Relaxed structures from a DFT study of Rh(C2H4)2(acac) adsorbed on Rh(111) precovered with 15.9 Si per nm²

They can include metastable forms and reference structures, such as a clean host or a free molecule. Learned potentials proposed many of the starting structures, and made any amorphous part.

A slab (C9H15O2Rh101Si25), relaxed in rev-vdW-DF2 with the first 50 atoms held:
152
Lattice="13.4753 0 0 -6.7377 11.67 0 0 0 27.5" pbc="T T F"
Rh 0 1.556 6
Rh 2.695 1.556 6
Rh 5.39 1.556 6
Rh 8.085 1.556 6
Rh 10.78 1.556 6
Rh -1.347 3.89 6
Rh 1.348 3.89 6
Rh 4.043 3.89 6
Rh 6.738 3.89 6
Rh 9.433 3.89 6
Rh -2.695 6.224 6
Rh 0 6.224 6
Rh 2.695 6.224 6
Rh 5.39 6.224 6
Rh 8.085 6.224 6
Rh -4.043 8.558 6
Rh -1.347 8.558 6
Rh 1.348 8.558 6
Rh 4.043 8.558 6
Rh 6.738 8.558 6
Rh -5.39 10.892 6
Rh -2.695 10.892 6
Rh 0 10.892 6
Rh 2.695 10.892 6
Rh 5.39 10.892 6
Rh 1.348 0.778 8.2
Rh 4.043 0.778 8.2
Rh 6.738 0.778 8.2
Rh 9.433 0.778 8.2
Rh 12.128 0.778 8.2
Rh 0 3.112 8.2
Rh 2.695 3.112 8.2
Rh 5.39 3.112 8.2
Rh 8.085 3.112 8.2
Rh 10.78 3.112 8.2
Rh -1.347 5.446 8.2
Rh 1.348 5.446 8.2
Rh 4.043 5.446 8.2
Rh 6.738 5.446 8.2
Rh 9.433 5.446 8.2
Rh -2.695 7.78 8.2
Rh 0 7.78 8.2
Rh 2.695 7.78 8.2
Rh 5.39 7.78 8.2
Rh 8.085 7.78 8.2
Rh -4.043 10.114 8.2
Rh -1.347 10.114 8.2
Rh 1.348 10.114 8.2
Rh 4.043 10.114 8.2
Rh 6.738 10.114 8.2
Rh 2.688 0.002 10.365
Rh 5.385 0.003 10.366
Rh 8.08 0.004 10.368
Rh 10.774 0.002 10.366
Rh 13.47 0.003 10.367
Rh 1.34 2.339 10.365
Rh 4.038 2.338 10.364
Rh 6.733 2.338 10.367
Rh 9.426 2.338 10.368
Rh 12.123 2.337 10.366
Rh -0.005 4.672 10.366
Rh 2.689 4.673 10.366
Rh 5.385 4.672 10.367
Rh 8.08 4.671 10.368
Rh 10.774 4.671 10.366
Rh -1.353 7.005 10.367
Rh 1.342 7.006 10.37
Rh 4.037 7.005 10.367
Rh 6.732 7.004 10.366
Rh 9.427 7.005 10.366
Rh -2.7 9.339 10.366
Rh -0.005 9.339 10.368
Rh 2.688 9.34 10.368
Rh 5.384 9.34 10.366
Rh 8.08 9.341 10.366
Rh 2.687 1.558 12.63
Rh 5.386 1.56 12.637
Rh 10.772 1.559 12.637
Rh -1.353 3.896 12.639
Rh 1.342 3.895 12.645
Rh 4.036 3.896 12.641
Rh 6.732 3.894 12.647
Rh 9.427 3.894 12.649
Rh -2.701 6.228 12.645
Rh 8.078 6.228 12.647
Rh -4.051 8.563 12.639
Rh -1.353 8.562 12.643
Rh 4.035 8.562 12.639
Rh 6.735 8.561 12.637
Rh -2.702 10.898 12.643
Rh -0.005 10.895 12.649
Rh 2.69 10.895 12.649
Rh 5.391 10.901 12.646
Rh -0.003 1.553 12.65
Rh 8.079 1.56 12.651
Rh -0.006 6.227 12.651
Rh 2.69 6.228 12.65
Rh 5.384 6.228 12.651
Rh 1.341 8.562 12.653
Rh -5.402 10.9 12.658
Si 12.117 2.336 14.549
Si 5.391 9.339 14.548
Si 0.004 0.009 14.637
Si 2.693 0.009 14.577
Si 5.386 0.008 14.572
Si 8.082 0.002 14.581
Si 10.784 0.005 14.57
Si 1.353 2.338 14.569
Si 4.032 2.332 14.552
Si 6.729 2.338 14.575
Si 9.431 2.336 14.579
Si -2.696 4.671 14.579
Si -0.005 4.663 14.579
Si 2.693 4.668 14.58
Si 5.383 4.668 14.578
Si 8.081 4.673 14.579
Si -1.357 7.007 14.576
Si 1.342 7.004 14.58
Si 4.039 7.011 14.579
Si 6.733 7.011 14.581
Si 9.426 7.007 14.567
Si -2.705 9.342 14.561
Si -0.01 9.34 14.581
Si 2.697 9.34 14.581
Si 8.079 9.34 14.581
H 0.087 2.48 17.322
H 5.989 9.705 17.366
H -3.706 7.937 17.494
H 4.258 2.76 17.64
H 4.815 11.104 17.633
H 5.534 1.494 17.678
H 11.962 1.625 17.663
H -2.07 8.587 17.849
C -0.496 1.845 17.996
C 5.671 10.533 18.006
H -1.781 10.894 18.005
C -2.849 11.106 18.047
C 3.518 0.792 18.086
O 2.319 1.248 18.129
C 4.599 1.841 18.137
C -3.126 8.609 18.144
O -4.993 10.036 18.145
C -3.71 9.996 18.096
Rh 0.653 0.08 18.329
H 4.803 2.087 19.192
H -3.216 8.223 19.173
C -0.148 1.761 19.349
C 5.999 10.528 19.366
H 0.711 2.321 19.729
H 6.577 9.7 19.786
H 12.587 1.479 20.1
H 5.403 11.092 20.086

A slab (C9H15O2Rh101Si25), relaxed in rev-vdW-DF2 with the first 50 atoms held:
152
Lattice="13.4753 0 0 -6.7377 11.67 0 0 0 27.5" pbc="T T F"
Rh 0 1.556 6
Rh 2.695 1.556 6
Rh 5.39 1.556 6
Rh 8.085 1.556 6
Rh 10.78 1.556 6
Rh -1.347 3.89 6
Rh 1.348 3.89 6
Rh 4.043 3.89 6
Rh 6.738 3.89 6
Rh 9.433 3.89 6
Rh -2.695 6.224 6
Rh 0 6.224 6
Rh 2.695 6.224 6
Rh 5.39 6.224 6
Rh 8.085 6.224 6
Rh -4.043 8.558 6
Rh -1.347 8.558 6
Rh 1.348 8.558 6
Rh 4.043 8.558 6
Rh 6.738 8.558 6
Rh -5.39 10.892 6
Rh -2.695 10.892 6
Rh 0 10.892 6
Rh 2.695 10.892 6
Rh 5.39 10.892 6
Rh 1.348 0.778 8.2
Rh 4.043 0.778 8.2
Rh 6.738 0.778 8.2
Rh 9.433 0.778 8.2
Rh 12.128 0.778 8.2
Rh 0 3.112 8.2
Rh 2.695 3.112 8.2
Rh 5.39 3.112 8.2
Rh 8.085 3.112 8.2
Rh 10.78 3.112 8.2
Rh -1.347 5.446 8.2
Rh 1.348 5.446 8.2
Rh 4.043 5.446 8.2
Rh 6.738 5.446 8.2
Rh 9.433 5.446 8.2
Rh -2.695 7.78 8.2
Rh 0 7.78 8.2
Rh 2.695 7.78 8.2
Rh 5.39 7.78 8.2
Rh 8.085 7.78 8.2
Rh -4.043 10.114 8.2
Rh -1.347 10.114 8.2
Rh 1.348 10.114 8.2
Rh 4.043 10.114 8.2
Rh 6.738 10.114 8.2
Rh 2.688 0.004 10.367
Rh 5.384 0.003 10.365
Rh 8.079 0.004 10.367
Rh 10.775 0.001 10.366
Rh 13.47 0.003 10.367
Rh 1.342 2.338 10.367
Rh 4.035 2.338 10.366
Rh 6.734 2.337 10.366
Rh 9.425 2.337 10.365
Rh 12.123 2.337 10.364
Rh -0.005 4.672 10.367
Rh 2.69 4.672 10.368
Rh 5.384 4.672 10.366
Rh 8.079 4.672 10.366
Rh 10.775 4.673 10.365
Rh -1.353 7.005 10.368
Rh 1.342 7.004 10.367
Rh 4.036 7.005 10.366
Rh 6.732 7.006 10.367
Rh 9.427 7.006 10.368
Rh -2.701 9.338 10.367
Rh -0.007 9.339 10.366
Rh 2.69 9.34 10.366
Rh 5.385 9.339 10.366
Rh 8.08 9.339 10.37
Rh -0.005 1.558 12.64
Rh 5.385 1.563 12.634
Rh 10.771 1.558 12.631
Rh -1.353 3.895 12.636
Rh 1.342 3.893 12.648
Rh 4.036 3.893 12.648
Rh 6.731 3.891 12.639
Rh 9.428 3.891 12.642
Rh -2.701 6.228 12.649
Rh 2.689 6.228 12.649
Rh 5.383 6.228 12.645
Rh 8.079 6.227 12.642
Rh -1.353 8.563 12.65
Rh 1.339 8.56 12.637
Rh 4.038 8.562 12.639
Rh -2.703 10.894 12.637
Rh 0.001 10.898 12.644
Rh 2.683 10.902 12.65
Rh 5.384 10.896 12.646
Rh 2.689 1.56 12.651
Rh 8.079 1.553 12.659
Rh -0.007 6.228 12.65
Rh -4.048 8.561 12.653
Rh 6.731 8.562 12.651
Rh -5.397 10.896 12.651
Si 5.385 0.009 14.543
Si 12.115 2.335 14.55
Si 2.686 9.336 14.549
Si 2.695 0.002 14.579
Si 8.082 0.01 14.638
Si 10.776 0.011 14.572
Si 13.468 0.007 14.58
Si 1.337 2.337 14.578
Si 4.043 2.334 14.581
Si 6.731 2.337 14.58
Si 9.433 2.337 14.578
Si -2.696 4.668 14.573
Si -0.007 4.667 14.575
Si 2.691 4.672 14.579
Si 5.386 4.67 14.568
Si 8.081 4.664 14.561
Si -1.353 7.008 14.581
Si 1.342 7.008 14.579
Si 4.038 7.01 14.579
Si 6.732 7 14.575
Si 9.425 6.999 14.581
Si -2.696 9.345 14.581
Si 0.002 9.347 14.572
Si 5.378 9.343 14.579
Si 8.079 9.339 14.58
H 3.322 10.486 17.32
H 5.863 0.508 17.369
H 6.378 4.621 17.512
H -0.951 2.197 17.619
H -0.325 10.431 17.605
H -1.333 3.952 17.701
H 1.743 9.592 17.659
H 7.81 5.658 17.831
C 9.523 3.654 18.045
H 9.915 4.67 17.993
C 2.475 10.332 17.995
C -0.348 11.452 17.996
O 10.215 1.359 18.143
C 10.471 2.616 18.09
C -1.539 2.966 18.138
C 8.125 3.521 18.099
C 7.267 4.758 18.146
O 7.473 2.415 18.156
Rh 8.338 0.576 18.336
H -1.214 2.98 19.192
H 6.912 4.903 19.18
C 2.593 10.665 19.349
C 6.558 0.038 19.362
H 3.526 11.089 19.728
H 6.168 0.961 19.798
H 1.96 10.188 20.099
H -0.025 10.89 20.067

A slab (C9H15O2Rh101Si25), relaxed in rev-vdW-DF2 with the first 50 atoms held:
152
Lattice="13.4753 0 0 -6.7377 11.67 0 0 0 27.5" pbc="T T F"
Rh 0 1.556 6
Rh 2.695 1.556 6
Rh 5.39 1.556 6
Rh 8.085 1.556 6
Rh 10.78 1.556 6
Rh -1.347 3.89 6
Rh 1.348 3.89 6
Rh 4.043 3.89 6
Rh 6.738 3.89 6
Rh 9.433 3.89 6
Rh -2.695 6.224 6
Rh 0 6.224 6
Rh 2.695 6.224 6
Rh 5.39 6.224 6
Rh 8.085 6.224 6
Rh -4.043 8.558 6
Rh -1.347 8.558 6
Rh 1.348 8.558 6
Rh 4.043 8.558 6
Rh 6.738 8.558 6
Rh -5.39 10.892 6
Rh -2.695 10.892 6
Rh 0 10.892 6
Rh 2.695 10.892 6
Rh 5.39 10.892 6
Rh 1.348 0.778 8.2
Rh 4.043 0.778 8.2
Rh 6.738 0.778 8.2
Rh 9.433 0.778 8.2
Rh 12.128 0.778 8.2
Rh 0 3.112 8.2
Rh 2.695 3.112 8.2
Rh 5.39 3.112 8.2
Rh 8.085 3.112 8.2
Rh 10.78 3.112 8.2
Rh -1.347 5.446 8.2
Rh 1.348 5.446 8.2
Rh 4.043 5.446 8.2
Rh 6.738 5.446 8.2
Rh 9.433 5.446 8.2
Rh -2.695 7.78 8.2
Rh 0 7.78 8.2
Rh 2.695 7.78 8.2
Rh 5.39 7.78 8.2
Rh 8.085 7.78 8.2
Rh -4.043 10.114 8.2
Rh -1.347 10.114 8.2
Rh 1.348 10.114 8.2
Rh 4.043 10.114 8.2
Rh 6.738 10.114 8.2
Rh 2.689 0.004 10.366
Rh 5.386 0.003 10.366
Rh 8.08 0.002 10.367
Rh 10.774 0.003 10.37
Rh 13.469 0.003 10.367
Rh 1.342 2.335 10.366
Rh 4.037 2.338 10.367
Rh 6.732 2.337 10.365
Rh 9.428 2.338 10.367
Rh 12.121 2.337 10.367
Rh -0.007 4.672 10.364
Rh 2.691 4.671 10.365
Rh 5.383 4.671 10.366
Rh 8.081 4.672 10.366
Rh 10.774 4.672 10.367
Rh -1.354 7.006 10.367
Rh 1.342 7.006 10.366
Rh 4.037 7.006 10.366
Rh 6.733 7.006 10.366
Rh 9.427 7.006 10.368
Rh -2.701 9.338 10.367
Rh -0.006 9.339 10.368
Rh 2.689 9.34 10.368
Rh 5.384 9.34 10.367
Rh 8.08 9.339 10.366
Rh -0.006 1.56 12.646
Rh 5.376 1.563 12.645
Rh 8.081 1.558 12.637
Rh -1.355 3.892 12.64
Rh 1.344 3.892 12.631
Rh 6.731 3.897 12.634
Rh -2.701 6.228 12.648
Rh -0.006 6.229 12.638
Rh 2.688 6.226 12.643
Rh 5.384 6.225 12.638
Rh 8.08 6.226 12.647
Rh -4.049 8.562 12.649
Rh 1.341 8.562 12.65
Rh 4.036 8.562 12.643
Rh 6.732 8.562 12.644
Rh -5.398 10.896 12.639
Rh -2.699 10.894 12.637
Rh -0.007 10.898 12.65
Rh 2.694 1.566 12.651
Rh 10.774 1.56 12.651
Rh 4.037 3.887 12.659
Rh 9.426 3.894 12.652
Rh -1.353 8.562 12.651
Rh 2.688 10.895 12.653
Rh 5.385 10.896 12.651
Si 2.693 0 14.548
Si 6.732 2.343 14.541
Si 0.002 4.669 14.55
Si 0.002 0.007 14.58
Si 5.377 0.011 14.571
Si 8.076 0.009 14.581
Si 10.777 0.003 14.58
Si -1.35 2.341 14.58
Si 1.341 2.345 14.573
Si 4.036 2.344 14.641
Si 9.422 2.336 14.579
Si -2.696 4.67 14.579
Si 2.684 4.671 14.577
Si 5.387 4.671 14.58
Si 8.074 4.668 14.581
Si -1.351 7.001 14.576
Si 1.339 7.003 14.573
Si 4.037 6.998 14.562
Si 6.731 7.004 14.566
Si 9.426 7.005 14.579
Si -2.701 9.342 14.579
Si -0.005 9.342 14.581
Si 2.693 9.333 14.581
Si 5.385 9.335 14.575
Si 8.078 9.343 14.579
H 2.083 1.139 17.322
H 6.302 2.783 17.361
H 5.807 6.918 17.505
H 3.658 0.23 17.646
H 5.738 1.043 17.618
H -0.35 4.526 17.624
H 0.042 6.279 17.706
H 4.382 7.961 17.838
C 2.935 0.975 17.99
C 5.77 2.069 17.997
C 2.66 5.967 18.05
H 2.274 6.985 18.004
O 1.956 3.675 18.138
O 4.703 4.715 18.148
C 1.707 4.934 18.091
C 0.244 5.292 18.142
C 4.057 5.825 18.098
C 4.923 7.057 18.145
Rh 3.828 2.88 18.329
H -0.08 5.306 19.197
H 5.285 7.194 19.177
C 2.83 1.305 19.346
C 5.605 2.341 19.36
H 1.903 1.735 19.733
H 6.002 3.267 19.784
H 3.465 0.82 20.09
H 5.444 1.533 20.075

A slab (C9H15O2Rh101Si25), relaxed in rev-vdW-DF2 with the first 50 atoms held:
152
Lattice="13.4753 0 0 -6.7377 11.67 0 0 0 27.5" pbc="T T F"
Rh 0 1.556 6
Rh 2.695 1.556 6
Rh 5.39 1.556 6
Rh 8.085 1.556 6
Rh 10.78 1.556 6
Rh -1.347 3.89 6
Rh 1.348 3.89 6
Rh 4.043 3.89 6
Rh 6.738 3.89 6
Rh 9.433 3.89 6
Rh -2.695 6.224 6
Rh 0 6.224 6
Rh 2.695 6.224 6
Rh 5.39 6.224 6
Rh 8.085 6.224 6
Rh -4.043 8.558 6
Rh -1.347 8.558 6
Rh 1.348 8.558 6
Rh 4.043 8.558 6
Rh 6.738 8.558 6
Rh -5.39 10.892 6
Rh -2.695 10.892 6
Rh 0 10.892 6
Rh 2.695 10.892 6
Rh 5.39 10.892 6
Rh 1.348 0.778 8.2
Rh 4.043 0.778 8.2
Rh 6.738 0.778 8.2
Rh 9.433 0.778 8.2
Rh 12.128 0.778 8.2
Rh 0 3.112 8.2
Rh 2.695 3.112 8.2
Rh 5.39 3.112 8.2
Rh 8.085 3.112 8.2
Rh 10.78 3.112 8.2
Rh -1.347 5.446 8.2
Rh 1.348 5.446 8.2
Rh 4.043 5.446 8.2
Rh 6.738 5.446 8.2
Rh 9.433 5.446 8.2
Rh -2.695 7.78 8.2
Rh 0 7.78 8.2
Rh 2.695 7.78 8.2
Rh 5.39 7.78 8.2
Rh 8.085 7.78 8.2
Rh -4.043 10.114 8.2
Rh -1.347 10.114 8.2
Rh 1.348 10.114 8.2
Rh 4.043 10.114 8.2
Rh 6.738 10.114 8.2
Rh 2.688 0.004 10.364
Rh 5.386 0.003 10.366
Rh 8.078 0.002 10.366
Rh 10.776 0.004 10.366
Rh 13.469 0.004 10.367
Rh 1.341 2.338 10.367
Rh 4.037 2.338 10.366
Rh 6.732 2.338 10.366
Rh 9.428 2.338 10.366
Rh 12.122 2.338 10.368
Rh -0.005 4.67 10.367
Rh 2.689 4.671 10.368
Rh 5.384 4.672 10.368
Rh 8.079 4.672 10.367
Rh 10.775 4.671 10.366
Rh -1.353 7.006 10.366
Rh 1.343 7.005 10.366
Rh 4.037 7.004 10.367
Rh 6.732 7.005 10.37
Rh 9.426 7.005 10.367
Rh -2.701 9.337 10.366
Rh -0.006 9.34 10.367
Rh 2.689 9.338 10.365
Rh 5.385 9.34 10.367
Rh 8.079 9.338 10.367
Rh -0.006 1.559 12.648
Rh 2.689 1.561 12.637
Rh 5.383 1.557 12.643
Rh 8.079 1.557 12.638
Rh 10.775 1.558 12.647
Rh -1.354 3.894 12.649
Rh 6.731 3.893 12.643
Rh 9.427 3.894 12.645
Rh -2.704 6.227 12.638
Rh -0.003 6.226 12.636
Rh 2.689 6.229 12.649
Rh -4.048 8.562 12.647
Rh 1.333 8.565 12.646
Rh 4.038 8.56 12.637
Rh -5.398 10.894 12.64
Rh -2.698 10.893 12.63
Rh 2.688 10.899 12.633
Rh 1.342 3.893 12.652
Rh 4.036 3.894 12.65
Rh 5.384 6.227 12.653
Rh 8.08 6.227 12.651
Rh -1.348 8.568 12.651
Rh 6.732 8.562 12.651
Rh -0.006 10.888 12.66
Rh 5.383 10.895 12.652
Si 2.698 0 14.549
Si -1.349 7.001 14.546
Si 2.689 9.346 14.541
Si -0.001 0.002 14.579
Si 5.379 0.002 14.576
Si 8.082 0.002 14.58
Si 10.769 0 14.581
Si 1.344 2.332 14.577
Si 4.034 2.334 14.574
Si 6.733 2.33 14.562
Si 9.427 2.335 14.566
Si 12.12 2.338 14.579
Si -0.006 4.674 14.579
Si 2.69 4.675 14.581
Si 5.388 4.666 14.582
Si 8.081 4.666 14.576
Si 10.773 4.675 14.579
Si -4.041 7.009 14.58
Si 1.335 7.012 14.57
Si 4.033 7.011 14.58
Si 6.734 7.005 14.58
Si -5.393 9.343 14.58
Si -2.701 9.346 14.574
Si -0.006 9.345 14.646
Si 5.379 9.337 14.579
H -1.92 8.083 17.312
H 2.288 9.753 17.365
H 8.519 2.205 17.5
H -0.344 7.181 17.648
H 1.732 8.009 17.605
H -4.372 11.471 17.63
H 2.758 1.555 17.693
H 7.095 3.246 17.843
C 5.377 1.248 18.045
H 4.989 2.266 17.999
C -1.072 7.924 17.985
C 1.758 9.031 17.994
O 7.421 0 18.149
C 4.424 0.214 18.086
C 2.961 0.571 18.138
C 6.773 1.109 18.096
C 7.638 2.341 18.145
O -2.062 10.626 18.132
Rh -0.188 9.833 18.326
H 2.643 0.598 19.194
H 8.006 2.475 19.175
C -1.188 8.256 19.34
C 1.587 9.292 19.358
H -2.119 8.685 19.72
H 1.979 10.215 19.792
H -0.556 7.776 20.09
H 1.427 8.477 20.066
